Relaxed crystal structures

Hf3VMn8 (P3m1), relaxed in r2SCAN:
{"group": "P3m1", "cell": {"a": 5.116, "c": 8.171}, "sites": [["Hf", "1a", 0, 0, 0], ["Hf", "1a", 0, 0, 0.3683], ["Hf", "1b", "1/3", "2/3", 0.5137], ["V", "1b", "1/3", "2/3", 0.8719], ["Mn", "1c", "2/3", "1/3", 0.4379], ["Mn", "1c", "2/3", "1/3", 0.9365], ["Mn", "3d", 0.4952, 0.5048, 0.1848], ["Mn", "3d", 0.8376, 0.1624, 0.6899]]}
